Relaxed structures from a DFT study of an O vacancy near the interface of monoclinic HfO2(001) on amorphous SiO2

They can include metastable forms and reference structures, such as a clean host or a free molecule. Learned potentials proposed many of the starting structures, and made any amorphous part.

A periodic cell (Hf50O177Si39, charge -2), relaxed in HSE06:
266
Lattice="11.4649 0 0 0.1224 11.5557 0 0 0 26.6217" pbc="T T T"
O 10.485 1.834 0.098
O 0.491 4.056 0.085
O 1.003 6.666 0.082
O 2.881 8.551 0.137
O 7.887 8.821 0.117
O 3.41 11.274 0.082
O 6.007 4.028 0.196
O 2.745 2.282 0.499
O 0.594 9.265 0.526
O 7.454 0.254 0.596
O 9.597 5.338 0.573
Hf 5.689 11.343 0.663
Hf 3.91 6.887 1.004
Hf 9.947 9.029 0.98
Hf 7.527 4.735 1.109
Hf 0.762 2.235 1.235
Hf 9.055 0.896 1.428
Hf 4.671 3.176 1.394
Hf 0.127 5.612 1.597
Hf 6.77 7.76 1.604
Hf 2.381 10.07 1.551
O 1.18 0.311 1.784
O 8.241 2.744 1.834
O 3.68 4.97 1.828
O 5.812 9.719 1.84
O 10.622 7.383 2.011
O 5.439 1.451 2.368
O 10.108 10.751 2.388
O 0.918 3.773 2.546
O 3.26 8.353 2.587
O 7.871 6.123 2.667
O 8.629 8.707 2.733
O 10.811 1.776 2.751
O 6.213 4.055 2.773
O 3.817 10.962 2.79
O 1.609 6.273 2.88
O 3.479 2.837 3.223
O 8.102 0.581 3.29
O 10.395 5.163 3.304
O 1.224 9.741 3.275
O 5.826 7.515 3.413
Hf 0.2 0.006 3.634
Hf 7.159 2.364 3.611
Hf 2.639 4.649 3.662
Hf 9.477 7.002 3.71
Hf 4.867 9.34 3.659
Hf 3.976 1.051 4.011
Hf 10.866 3.391 4.149
Hf 1.766 7.937 4.131
Hf 8.664 10.313 4.057
Hf 6.335 5.676 4.166
O 1.927 0.789 4.421
O 8.862 3.068 4.523
O 4.324 5.379 4.522
O 6.661 10.009 4.456
O 11.238 7.589 4.596
O 5.861 1.335 5.031
O 10.538 10.559 5.044
O 1.305 3.655 5.119
O 8.233 5.944 5.208
O 3.652 8.255 5.16
O 11.148 1.471 5.343
O 4.387 10.724 5.329
O 6.606 3.799 5.367
O 2.071 6.098 5.441
O 8.951 8.402 5.395
O 3.596 2.061 5.901
O 1.373 9.002 5.931
O 8.281 11.313 5.922
O 10.508 4.378 5.999
O 5.962 6.643 6.04
Hf 1.594 1.752 6.256
Hf 8.491 4.077 6.332
Hf 10.862 8.635 6.326
Hf 6.287 10.979 6.252
Hf 3.945 6.375 6.355
Hf 9.9 0.428 6.685
Hf 5.323 2.757 6.683
Hf 3.126 9.668 6.711
Hf 0.786 5.077 6.776
Hf 7.71 7.358 6.788
O 2.151 11.462 7.048
O 8.975 2.242 7.14
O 6.727 9.147 7.116
O 4.385 4.548 7.155
O 11.32 6.867 7.251
O 10.882 10.301 7.648
O 6.217 1.068 7.655
O 1.661 3.372 7.724
O 8.583 5.668 7.816
O 4.009 7.982 7.773
O 4.793 10.541 7.925
O 0.112 1.306 7.952
O 7.028 3.643 7.986
O 2.462 5.933 8.052
O 9.365 8.206 8.051
O 8.826 0.091 8.521
O 4.285 2.437 8.532
O 2.018 9.314 8.507
O 11.17 4.721 8.643
O 6.658 7.041 8.688
Hf 1.099 11.122 8.85
Hf 7.917 1.882 8.877
Hf 5.676 8.822 8.915
Hf 3.333 4.215 8.952
Hf 10.244 6.521 9.059
Hf 4.716 0.608 9.262
Hf 9.387 9.85 9.34
Hf 0.172 2.901 9.358
Hf 7.113 5.215 9.422
Hf 2.499 7.57 9.429
O 2.72 0.258 9.672
O 7.406 9.533 9.741
O 9.646 2.448 9.874
O 5.106 4.899 9.867
O 0.539 7.123 9.928
O 11.261 10.137 10.202
O 6.594 0.845 10.25
O 2.028 3.18 10.312
O 8.962 5.394 10.429
O 4.423 7.743 10.395
O 0.477 0.996 10.547
O 7.343 3.299 10.525
O 5.149 10.233 10.508
O 2.837 5.599 10.636
O 9.704 7.911 10.752
O 4.329 1.629 11.065
O 2.113 8.853 11.109
O 8.977 10.959 11.141
O 11.262 3.876 11.263
Hf 2.336 1.212 11.507
O 6.718 6.137 11.532
Hf 9.227 3.637 11.572
Hf 4.717 5.937 11.604
Hf 7.074 10.451 11.592
Hf 0.126 8.261 11.701
Hf 6.141 2.203 11.774
Hf 10.764 11.536 11.816
Hf 3.853 9.474 11.882
Hf 1.567 4.59 12.013
Hf 8.429 7.03 12.368
O 7.552 8.763 12.392
O 3.037 11.153 12.361
O 5.022 3.855 12.489
O 1.47 6.884 12.569
O 11.032 9.85 12.717
O 9.644 1.642 12.804
O 2.549 2.89 12.845
O 7.204 0.674 12.877
O 7.622 3.073 13.034
O 4.005 7.735 13.009
O 9.368 4.933 13.099
O 5.468 10.499 13.084
O 0.686 0.65 13.16
O 10.498 7.07 13.19
O 3.303 5.402 13.261
Si 4.007 3.103 13.527
O 4.783 1.596 13.603
Si 8.251 1.706 13.632
Si 2.725 6.888 13.577
O 0.501 4.787 13.657
Si 10.607 5.577 13.933
Si 5.034 0.047 14.219
O 1.604 9.805 14.27
O 8.084 6.918 14.37
Si 0.816 11.26 14.454
O 3.905 3.519 15.043
O 2.309 7.388 15.066
O 3.929 11.045 15.072
O 10.786 10.997 15.081
O 8.192 1.682 15.261
O 6.132 0.242 15.382
O 10.429 5.361 15.539
Si 1.62 8.779 15.532
O 8.968 9.087 15.598
O 1.506 0.383 15.711
Si 8.235 7.634 15.778
O 11.543 8.622 15.965
Si 10.364 9.748 16.027
Si 6.889 1.378 16.221
Si 2.897 11.108 16.289
O 5.994 2.727 16.445
O 6.781 7.825 16.44
Si 4.601 3.571 16.479
O 2.463 9.579 16.675
O 4.765 5.144 16.788
O 9.036 6.855 16.988
Si 10.267 5.819 17.072
O 3.516 2.949 17.491
O 10.265 10.289 17.531
O 3.401 0.303 17.561
O 0.158 6.54 17.579
O 7.218 0.763 17.681
O 4.577 7.695 17.663
Si 6.089 8.298 17.799
Si 4.2 6.137 17.939
O 6.331 9.884 17.878
O 2.623 5.983 18.146
O 10.031 4.652 18.219
Si 3.074 1.675 18.36
O 1.502 1.699 18.695
Si 7.045 11.076 18.706
Si 1.2 6.36 18.789
Si 10.079 10.573 19.092
O 6.642 7.688 19.208
O 4.979 5.649 19.261
O 8.479 10.685 19.369
O 10.747 0.371 19.454
O 1.327 7.718 19.63
O 3.984 1.723 19.673
Si 10.708 4.366 19.697
O 0.644 5.181 19.743
Si 0.398 1.457 19.859
O 5.964 11.396 19.857
O 11.036 2.824 20
O 10.758 9.385 19.961
Si 6.13 6.425 20.078
O 7.373 5.45 20.335
Si 0.745 8.913 20.523
O 1.832 10.123 20.451
Si 4.832 0.793 20.675
O 9.772 4.832 20.927
O 1.205 0.991 21.2
O 5.838 1.733 21.491
O 5.435 6.817 21.491
O 3.821 11.54 21.533
Si 8.313 5.005 21.574
Si 2.219 11.227 21.591
O 5.181 4.196 21.98
O 0.603 8.463 22.068
O 7.713 3.597 22.162
Si 6.208 3.009 22.392
Si 5.01 5.695 22.588
O 8.303 6.188 22.692
O 1.758 10.593 23.017
O 3.543 5.873 23.165
Si 0.782 9.325 23.435
O 6.023 5.784 23.834
O 6.006 2.456 23.899
O 10.803 9.835 23.901
Si 7.401 6.574 24.01
O 10.124 0.703 24.33
O 7.116 8.13 24.257
O 11.329 2.974 24.425
O 1.702 4.831 24.474
O 8.303 10.354 24.471
O 3.477 1.408 24.569
Si 3.245 5.227 24.645
O 1.37 8.424 24.624
O 10.649 5.45 24.773
Si 9.819 10.749 24.791
Si 4.755 2.405 24.912
O 4.073 3.856 24.873
Si 0.329 4.376 25.113
Si 11.101 1.602 25.213
O 8.133 5.938 25.304
Si 7.275 9.389 25.3
O 5.946 10.211 25.641
O 1.112 1.015 25.673
O 3.654 6.23 25.788
Si 9.669 6.207 25.811
Si 2.748 1.059 25.984
O 10.051 7.739 25.977
Si 1.383 8.148 26.228
O 5.122 1.749 26.355
O 9.996 10.726 26.39

A periodic cell (Hf100O355Si78, charge +2), relaxed in HSE06:
533
Lattice="11.5873 11.5557 0 -11.3424 11.5557 0 0 0 26.6217" pbc="T T T"
O 7.884 8.777 0.034
O -0.916 1.846 0.109
O 0.523 4.103 0.136
O 2.85 8.647 0.11
O -3.503 8.814 0.1
O 3.438 11.332 0.079
O -7.951 11.357 0.127
O -0.842 13.396 0.11
O 0.66 15.654 0.053
O 3.045 20.212 0.092
O 1.219 6.753 0.238
O 1.313 18.327 0.221
O 6.267 15.691 0.31
O -5.142 15.883 0.371
O -1.855 5.293 0.523
O 0.568 9.323 0.513
O -8.536 13.883 0.546
O 2.912 13.858 0.508
O -1.683 16.895 0.488
O 0.762 20.894 0.486
Hf 5.69 11.415 0.643
O -3.865 11.805 0.627
Hf -5.751 11.407 0.695
O 7.588 11.764 0.654
O -5.994 6.998 0.755
Hf -1.226 20.608 0.939
Hf -1.487 9.014 0.98
Hf 3.686 18.332 0.951
Hf 3.08 6.762 1.173
Hf 0.91 13.803 1.216
Hf 0.811 2.221 1.263
Hf -3.732 4.477 1.258
Hf -3.494 16.035 1.267
Hf -2.196 12.331 1.407
Hf 9.263 12.347 1.409
Hf 4.833 14.735 1.385
Hf -6.561 14.787 1.424
Hf 2.384 10.139 1.543
Hf -0.004 5.532 1.637
Hf -9.01 10.103 1.569
Hf 0.272 17.156 1.576
Hf -4.645 7.989 1.679
Hf 7.014 8.064 1.727
O 3.682 4.954 1.843
O 5.818 9.633 1.792
O -10.116 11.866 1.803
O 1.317 11.882 1.774
O -3.022 14.216 1.813
O 8.437 14.231 1.805
O 3.741 16.455 1.763
O -5.601 9.732 1.896
O -0.845 7.344 2.024
O -0.725 18.935 2.011
O 5.58 12.982 2.346
O -1.326 10.675 2.403
O 10.135 10.671 2.402
O -5.857 13.021 2.385
O -3.591 17.75 2.409
O -3.721 6.163 2.47
O 1.028 15.343 2.539
O 0.886 3.772 2.594
O 3.224 8.337 2.558
O -8.162 8.353 2.573
O -2.854 8.667 2.725
O 8.575 8.688 2.714
O -0.512 13.302 2.736
O -0.637 1.719 2.751
O 1.675 6.258 2.766
O 3.878 10.918 2.769
O -7.589 10.961 2.809
O -5.003 15.558 2.842
O 6.425 15.563 2.828
O 1.8 17.826 2.824
O -1.179 5.095 3.249
O 5.705 7.436 3.183
O -7.8 14.408 3.223
O 3.665 14.398 3.223
O -1.036 16.663 3.194
O 1.25 9.748 3.275
O -3.181 12.104 3.288
O 8.272 12.108 3.28
O 1.379 21.279 3.258
O -5.569 7.577 3.494
Hf 2.615 4.582 3.742
Hf -2.008 6.978 3.737
Hf 4.822 9.31 3.71
Hf -11.101 11.543 3.672
Hf 0.329 11.563 3.667
Hf -4.181 13.824 3.706
Hf 7.266 13.842 3.693
Hf 2.748 16.169 3.7
Hf -1.803 18.497 3.737
Hf -6.611 9.346 3.768
Hf 4.094 12.596 4.026
Hf -2.797 10.3 4.115
Hf 8.677 10.327 4.13
Hf -7.357 12.61 4.053
Hf 1.917 19.483 4.141
Hf -0.612 3.315 4.201
Hf -5.155 5.682 4.186
Hf 1.724 7.949 4.172
Hf -0.474 14.902 4.161
Hf -5.05 17.218 4.163
O 6.654 9.927 4.42
O -9.394 12.342 4.426
O 2.065 12.33 4.402
O -2.613 3.016 4.518
O 4.32 5.325 4.524
O -4.803 10.029 4.471
O -2.476 14.592 4.508
O 4.444 16.939 4.48
O -0.253 7.539 4.578
O -0.096 19.089 4.574
O 5.988 12.847 5.016
O 1.309 3.627 5.131
O -3.252 5.925 5.126
O 3.632 8.248 5.126
O -0.916 10.553 5.053
O 10.55 10.559 5.053
O -5.471 12.876 5.05
O 1.435 15.187 5.096
O -3.145 17.492 5.075
O -7.81 8.251 5.167
O -0.301 1.464 5.349
O 4.39 10.698 5.321
O -0.182 13.025 5.332
O 2.061 6.074 5.394
O -2.516 8.38 5.376
O -7.075 10.726 5.363
O -4.73 15.348 5.395
O 6.728 15.319 5.383
O 2.198 17.63 5.412
O -2.366 19.934 5.354
O 5.941 6.684 5.949
O 1.353 8.963 5.925
O -3.18 11.299 5.93
O 8.267 11.297 5.907
O -7.74 13.62 5.903
O 3.727 13.584 5.888
O -0.842 15.965 5.93
O 1.492 20.534 5.91
O -0.972 4.371 5.967
O -5.51 6.582 6.053
Hf 1.605 1.731 6.313
Hf 6.265 10.947 6.288
Hf -5.178 10.958 6.319
Hf 1.724 13.288 6.288
Hf -2.992 4.047 6.363
Hf 3.925 6.352 6.378
Hf -0.632 8.615 6.368
Hf -2.852 15.606 6.351
Hf 4.052 17.905 6.391
Hf -0.475 20.172 6.357
Hf 3.11 9.654 6.747
Hf -1.435 11.974 6.726
Hf 10.028 11.971 6.734
Hf -6.015 14.314 6.737
Hf 5.44 14.298 6.724
Hf 0.766 5.059 6.815
Hf -3.776 7.34 6.812
Hf -8.351 9.652 6.762
Hf 0.903 16.618 6.794
Hf -3.643 18.909 6.78
O 2.143 11.438 7.032
O -4.751 9.118 7.108
O 6.735 9.134 7.101
O -9.315 11.443 7.053
O -2.363 13.794 7.133
O 9.094 13.782 7.136
O 4.491 16.078 7.138
O 4.404 4.558 7.166
O -0.15 6.852 7.241
O -0.011 18.414 7.24
O -0.587 10.27 7.647
O 6.324 12.583 7.644
O -0.461 21.826 7.645
O 1.654 3.347 7.726
O 4.001 7.955 7.746
O -5.135 12.604 7.665
O 1.775 14.901 7.703
O -2.776 17.216 7.738
O -2.898 5.644 7.774
O -7.464 7.951 7.772
O -6.677 10.513 7.943
O 4.783 10.506 7.914
O 0.232 12.834 7.942
O 0.102 1.278 7.953
O 2.447 5.909 8.029
O -2.112 8.186 8.032
O -4.312 15.173 7.995
O 7.141 15.164 7.993
O 2.575 17.46 8.038
O -1.988 19.741 8.02
O 2.013 9.296 8.499
O -2.513 11.634 8.518
O 8.94 11.622 8.509
O -7.064 13.988 8.539
O 4.403 13.978 8.529
O 2.128 20.848 8.506
O -0.308 4.701 8.622
O 6.644 7.017 8.633
O -0.192 16.254 8.6
O -4.798 7.029 8.684
Hf 5.668 8.8 8.938
Hf -10.372 11.106 8.891
Hf 1.09 11.107 8.881
Hf -3.43 13.423 8.914
Hf 8.034 13.418 8.913
Hf 3.327 4.209 8.989
Hf -5.798 8.803 8.958
Hf 3.45 15.756 8.98
Hf -1.237 6.507 9.084
Hf -1.109 18.062 9.069
Hf 4.822 12.145 9.288
Hf -6.643 12.152 9.301
Hf 0.16 2.886 9.393
Hf -2.089 9.826 9.374
Hf 9.376 9.816 9.369
Hf 0.28 14.444 9.376
Hf -4.246 16.759 9.438
Hf -4.367 5.198 9.452
Hf 2.487 7.551 9.462
Hf 2.614 19.102 9.467
O -4.076 9.538 9.731
O 7.389 9.513 9.733
O -8.637 11.812 9.674
O 2.828 11.809 9.658
O -1.829 2.428 9.87
O 0.528 7.093 9.925
O -1.703 13.984 9.868
O -6.245 16.439 9.871
O 5.217 16.439 9.862
O 0.651 18.644 9.925
O -0.206 10.133 10.201
O 6.706 12.397 10.248
O -0.087 21.687 10.201
O 2.024 3.182 10.316
O -4.756 12.4 10.258
O 2.143 14.734 10.297
O -2.499 5.369 10.397
O -7.036 7.735 10.393
O 4.429 7.736 10.375
O -2.378 16.919 10.366
O -6.327 10.228 10.522
O 5.137 10.228 10.502
O 0.589 12.545 10.543
O -4.004 14.845 10.532
O 7.462 14.841 10.532
O 0.467 0.989 10.553
O 2.837 5.605 10.634
O 2.96 17.155 10.634
O -1.771 7.914 10.723
O -1.649 19.468 10.717
O 2.113 8.825 11.101
O -2.494 10.949 11.138
O 8.967 10.95 11.128
O -7.026 13.177 11.072
O 4.438 13.176 11.056
O 2.235 20.383 11.107
O -0.091 15.423 11.241
O -0.213 3.86 11.258
O -4.75 6.108 11.509
Hf -9.024 12.766 11.544
Hf 2.441 12.766 11.528
O -4.622 17.681 11.5
Hf -2.248 3.617 11.598
Hf 4.712 5.919 11.634
Hf -4.405 10.46 11.614
Hf 7.059 10.458 11.605
Hf -2.126 15.176 11.586
Hf 4.83 17.471 11.637
Hf 0.112 8.244 11.717
Hf 0.237 19.799 11.714
Hf -0.708 11.533 11.837
Hf 10.752 11.53 11.838
Hf -5.213 13.755 11.804
Hf 6.246 13.752 11.798
Hf -7.61 9.462 11.912
Hf 3.856 9.465 11.895
Hf 1.554 4.593 12.045
Hf 1.673 16.147 12.032
O -8.445 11.135 12.344
O 3.016 11.134 12.328
Hf -3.064 7.026 12.4
O -3.949 8.755 12.369
O 7.523 8.766 12.383
Hf -2.939 18.592 12.403
O -6.332 15.417 12.489
O 5.129 15.413 12.489
O 1.46 6.869 12.577
O 1.585 18.418 12.572
O -0.453 9.831 12.704
O -0.337 21.384 12.703
O -1.707 13.208 12.792
O 9.753 13.204 12.794
O 2.662 14.446 12.839
O 2.546 2.893 12.859
O -4.135 12.229 12.88
O 7.326 12.225 12.873
O -7.46 7.691 12.995
O 4.009 7.699 12.983
O -3.726 14.627 13.04
O 7.732 14.622 13.04
O -2.123 4.941 13.088
O -6.01 10.513 13.091
O 5.45 10.514 13.078
O 0.816 12.207 13.147
O -2.002 16.51 13.067
O -0.991 7.065 13.172
O -10.652 12.201 13.152
O -0.863 18.627 13.171
O 3.284 5.389 13.269
O 3.403 16.933 13.273
Si 4.114 14.667 13.545
Si 2.718 6.883 13.589
O -6.561 13.162 13.605
O 4.898 13.158 13.587
Si -3.092 13.261 13.649
Si 8.367 13.257 13.648
Si -7.34 14.671 13.553
O 0.58 16.325 13.639
Si 2.836 18.427 13.593
O 0.462 4.775 13.652
Si -0.887 5.579 13.941
Si -0.764 17.136 13.928
Si -6.309 11.613 14.245
Si 5.152 11.614 14.233
O 1.605 9.829 14.263
O 1.721 21.371 14.263
O -3.419 6.924 14.364
O -3.282 18.481 14.369
Si -10.643 11.274 14.469
Si 0.827 11.286 14.469
O 10.778 11.008 15.05
O 2.315 7.416 15.061
O -0.68 11.017 15.052
O -7.546 11.061 15.078
O 3.917 11.062 15.067
O -7.42 15.105 15.058
O 4.008 15.064 15.059
O 2.423 18.955 15.063
O -3.142 13.238 15.269
O 8.319 13.237 15.267
O -5.203 11.81 15.389
O 6.256 11.819 15.378
O -1.064 5.387 15.537
Si 1.621 8.807 15.534
O -2.489 9.089 15.538
O -0.942 16.935 15.521
Si 1.733 20.349 15.535
O 8.961 9.093 15.56
O -9.838 11.953 15.719
O 1.632 11.97 15.715
Si -3.257 7.663 15.771
Si -3.123 19.207 15.784
O 0.077 8.647 15.951
Si -1.111 9.765 16
O 0.188 20.194 15.951
Si -0.994 21.318 16.007
Si -4.447 12.944 16.241
Si 7.008 12.952 16.233
Si -8.572 11.12 16.307
Si 2.899 11.136 16.302
O -4.708 7.907 16.412
O 6.765 7.851 16.431
O -5.338 14.294 16.447
O 6.123 14.309 16.427
Si -6.727 15.143 16.503
Si 4.728 15.149 16.49
O -9.012 9.591 16.675
O 2.456 9.609 16.677
O 4.794 5.154 16.826
O 4.888 16.727 16.767
O -2.479 6.867 16.976
O -2.321 18.425 16.981
Si -1.239 5.842 17.076
Si -1.091 17.387 17.062
O -1.246 10.311 17.496
O 10.236 10.315 17.501
O -7.823 14.515 17.495
O 3.662 14.537 17.523
O 0.102 6.585 17.587
O 4.55 7.721 17.628
O -7.945 11.871 17.575
O 3.537 11.892 17.562
O 0.266 18.109 17.564
O -6.897 7.717 17.659
O -4.123 12.333 17.697
O 7.319 12.343 17.693
Si -5.392 8.333 17.793
Si 6.055 8.332 17.779
Si 4.168 6.17 17.927
O -5.172 9.918 17.916
O 6.301 9.917 17.851
Si 4.314 17.713 17.924
O 2.583 6.008 18.058
O 2.736 17.558 18.118
O -1.461 4.664 18.207
O -1.319 16.2 18.181
Si -8.279 13.249 18.365
Si 3.203 13.258 18.374
O 1.489 1.714 18.688
Si -4.426 11.099 18.731
Si 7.025 11.086 18.702
O 1.629 13.274 18.696
Si 1.182 6.366 18.756
Si 1.314 17.916 18.769
Si -1.399 10.581 19.063
Si 10.056 10.584 19.066
O -4.81 7.689 19.177
O 6.593 7.734 19.202
O 4.877 5.73 19.308
O 5.087 17.219 19.252
O -2.991 10.693 19.379
O 8.459 10.687 19.357
O -0.588 11.921 19.429
O 10.853 11.93 19.44
O 1.337 7.7 19.637
O 1.434 19.26 19.637
Si -0.757 4.371 19.67
O 0.655 5.164 19.698
O -7.379 13.301 19.686
O 4.099 13.287 19.7
Si -0.637 15.914 19.654
O 0.766 16.721 19.708
Si 0.375 1.467 19.838
Si 0.511 13.018 19.841
O -0.709 9.38 19.909
O -5.482 11.448 19.898
O 5.949 11.386 19.866
O -0.602 20.944 19.923
O -0.458 2.829 19.991
Si -5.328 6.429 20.041
O -0.329 14.377 19.992
Si 6.077 6.479 20.072
O -4.094 5.441 20.307
O -4.03 17.038 20.297
O -9.648 10.119 20.448
Si 0.731 8.911 20.485
O 1.829 10.112 20.455
Si 0.842 20.473 20.491
Si 4.946 12.341 20.683
Si -6.531 12.375 20.688
O -1.669 4.869 20.914
O -1.59 16.41 20.864
O 1.308 12.546 21.194
O -10.164 12.554 21.188
Si -3.137 5.014 21.531
O -5.997 6.821 21.476
O 5.443 6.867 21.526
O -7.664 11.554 21.542
O -5.568 13.333 21.548
O 5.964 13.267 21.515
Si -3.043 16.6 21.493
Si -9.265 11.241 21.564
Si 2.204 11.233 21.574
O 3.807 11.543 21.555
O 0.541 8.478 22.043
O 5.351 15.747 21.994
O -3.648 15.214 22.129
O 7.88 15.153 22.142
O -6.204 15.804 22.062
O 0.667 20.047 22.052
Si -5.139 14.619 22.388
Si 6.382 14.554 22.364
Si 5.042 5.763 22.632
Si 5.164 17.255 22.558
O -3.005 17.806 22.606
O -3.166 6.199 22.663
O -9.732 10.621 23.012
O 1.72 10.605 23.016
O 3.676 17.377 23.115
O 3.63 5.988 23.339
Si 0.748 9.336 23.388
Si 0.891 20.906 23.396
O -5.454 5.843 23.846
O 6.202 14.025 23.898
O -5.261 14.095 23.928
O -5.245 17.4 23.855
Si -3.879 18.22 23.909
Si -4.062 6.616 23.958
O -0.675 9.809 23.969
O -0.534 21.399 23.966
O -4.343 8.175 24.242
O 7.137 8.225 24.159
O -1.208 12.255 24.339
O 10.317 12.305 24.342
O 0.009 2.995 24.449
O -0.145 14.563 24.428
O 1.867 16.165 24.365
O -3.175 10.41 24.5
O 8.311 10.464 24.487
O 1.34 8.402 24.582
O -7.755 13.045 24.645
O 3.66 12.999 24.579
Si 3.361 16.713 24.562
O 1.49 19.98 24.583
O 1.834 4.906 24.651
O -0.557 17.106 24.749
Si 3.382 5.309 24.793
O -0.727 5.454 24.786
Si -1.651 10.765 24.804
Si 9.841 10.814 24.787
Si 4.95 13.983 24.889
Si -6.48 14.041 24.955
O 4.299 15.446 24.956
Si 0.427 4.396 25.141
O -7.133 15.501 25.067
Si 0.475 15.917 25.059
Si -0.279 1.628 25.221
Si 7.28 9.448 25.221
Si -0.256 13.181 25.205
O -3.125 17.673 25.234
O -3.294 6.043 25.272
Si -4.18 9.407 25.29
O -5.5 10.193 25.737
O 5.955 10.23 25.66
O -10.157 12.59 25.719
O 1.253 12.661 25.668
Si -1.605 17.814 25.741
O 3.55 17.764 25.718
Si -1.768 6.199 25.761
O 3.761 6.271 26.01
O -1.256 7.685 26.03
Si -8.53 12.678 26.018
Si 2.888 12.665 25.963
O -1.157 19.321 25.999
Si 1.35 8.262 26.172
Si 1.56 19.786 26.172
O -1.491 10.756 26.425
O 9.979 10.788 26.413
O 5.347 13.36 26.358
O -6.05 13.455 26.424
